Relaxed surfaces of In2AlBAs4 (I-4)

Miller indices refer to the conventional cell with roughly a = 5.7 Å, c = 10.9 Å. A slab's termination, or an adsorbate's site, needn't be the most stable one. Unless it was free, the lattice is the bulk crystal's, which may come from another functional.

A (110) slab (3 Al, 12 As, 3 B and 6 In atoms), relaxed in r2SCAN with the first 8 atoms held:
24
Lattice="6.8553 0 0 -2.1083 6.523 0 0 0 24.8569" pbc="T T F"
As -1.093 5.375 11.204
In 3.428 0 11.306
B -1.054 3.262 11.306
As 3.778 2.648 11.407
As 0.037 2.594 12.992
In 0 0 13.322
Al 2.373 3.262 13.322
As 2.29 5.691 13.653
As 3.285 2.139 6.964
As -0.787 6.077 7.156
In 5.494 3.491 7.658
B 3.147 0.272 7.783
As 2.405 5.862 8.95
In 2.38 3.243 9.223
Al -2.086 6.518 9.222
As -0.051 2.404 9.668
As 3.425 2.112 15.237
In -1.015 3.228 15.385
B 1.337 6.52 15.362
As -0.687 5.878 15.459
Al 6.622 0.337 16.927
In 2.072 3.443 17.02
As 2.246 6.036 17.215
As -0.187 2.53 17.856

A (100) slab (4 Al, 16 As, 4 B and 8 In atoms), relaxed in r2SCAN:
32
Lattice="5.7045 0 0 0 11.0858 0 0 0 26.3609" pbc="T T F"
As 0.583 6.351 7.194
As 4.78 4.389 7.678
In 2.623 5.66 8.759
In 5.58 8.328 8.852
Al 3.815 10.433 9.159
B 5.399 3.33 9.255
As 4.393 1.643 9.907
As 1.217 4.074 10.318
As 1.818 9.557 10.377
As 4.027 7.03 10.612
In 0.097 0.067 11.64
In 2.892 2.761 11.846
Al 5.654 5.591 11.775
B 2.844 8.326 11.752
As 1.578 7.055 12.876
As 3.996 9.639 12.944
As 4.561 4.096 13.417
As 1.274 1.512 13.485
In 5.665 8.304 14.515
Al 2.902 0.048 14.586
B 0.009 2.783 14.609
In 2.755 5.61 14.721
As 4.53 1.487 15.749
As 1.034 4.014 15.984
As 1.635 9.616 16.043
As 4.164 7.186 16.454
B 3.158 8.873 17.106
Al 4.741 4.89 17.202
In 2.977 2.785 17.509
In 0.229 0.117 17.602
As 3.777 9.931 18.683
As 2.27 0.808 19.167

A (102) slab (6 Al, 24 As, 6 B and 12 In atoms), relaxed in r2SCAN with the first 16 atoms held:
48
Lattice="5.7045 0 0 0 15.9079 0 0 0 24.7635" pbc="T T F"
As 1.12 15.775 11.145
As 1.588 4.102 11.204
In 2.852 1.817 11.338
B 2.852 5.794 11.338
Al 2.852 9.771 11.338
In 2.852 13.748 11.338
As 1.732 7.589 11.371
As 1.264 11.617 11.63
As 3.972 5.776 13.133
As 4.44 10.011 13.192
In 0 3.748 13.325
In 0 7.725 13.325
B 0 11.702 13.325
Al 0 15.679 13.325
As 4.584 13.497 13.359
As 4.116 1.618 13.618
As 1.094 3.924 6.99
As 1.423 8.351 7.057
As 1.637 11.618 7.181
As 0.973 15.637 7.444
In 2.436 6.031 7.692
In 2.493 1.838 7.759
B 2.467 9.898 7.871
Al 2.495 13.791 7.871
Al 0.083 3.866 9.242
As 4.001 9.875 9.187
As 4.448 14.106 9.229
In 0.006 7.833 9.312
In 0.033 11.833 9.281
B 5.703 15.797 9.326
As 4.602 1.687 9.352
As 4.157 5.696 9.63
As 1.177 11.681 15.093
As 1.622 15.892 15.199
B 2.856 1.702 15.346
As 1.721 3.488 15.365
Al 2.861 5.664 15.361
In 2.867 9.652 15.354
In 2.94 13.612 15.438
As 1.283 7.537 15.592
B 5.338 7.683 16.736
In 5.322 3.701 16.883
Al 5.302 11.483 16.91
In 5.336 15.58 16.937
As 3.698 1.691 17.292
As 4.288 6.053 17.34
As 4.405 9.323 17.531
As 4.153 13.402 17.811

A (001) slab (6 Al, 24 As, 6 B and 12 In atoms), relaxed in r2SCAN with the first 28 atoms held:
48
Lattice="8.0674 0 0 0 8.0674 0 0 0 30.9687" pbc="T T F"
As 1.915 0.331 11.438
As 2.119 3.703 11.438
As 5.949 4.365 11.438
As 6.152 7.737 11.438
B 2.017 2.017 12.713
In 6.051 2.017 12.713
In 2.017 6.051 12.713
B 6.051 6.051 12.713
As 3.703 1.915 13.988
As 0.331 2.119 13.988
As 7.737 5.949 13.988
As 4.365 6.152 13.988
In 0 0 15.484
Al 4.034 0 15.484
Al 0 4.034 15.484
In 4.034 4.034 15.484
As 5.949 0.331 16.981
As 6.152 3.703 16.981
As 1.915 4.365 16.981
As 2.119 7.737 16.981
In 2.017 2.017 18.256
B 6.051 2.017 18.256
B 2.017 6.051 18.256
In 6.051 6.051 18.256
As 7.737 1.915 19.531
As 4.365 2.119 19.531
As 3.703 5.949 19.531
As 0.331 6.152 19.531
In 6.05 6.051 8.129
As 7.926 1.931 8.332
As 4.175 2.102 8.332
As 3.587 5.849 8.307
As 0.446 6.252 8.307
B 6.051 2.017 8.477
Al -0.001 0.005 9.936
Al 4.034 4.028 9.936
In 0.034 4.112 9.916
In 3.999 7.989 9.916
Al 0.029 0.041 21.018
In 4.057 0.012 21.041
Al 4.002 3.992 21.016
In 8.039 4.022 21.043
As 1.946 0.767 22.427
As 2.087 3.268 22.425
B 6.049 6.051 22.535
As 5.881 4.178 22.662
As 6.216 7.923 22.662
In 2.156 2.012 24.983
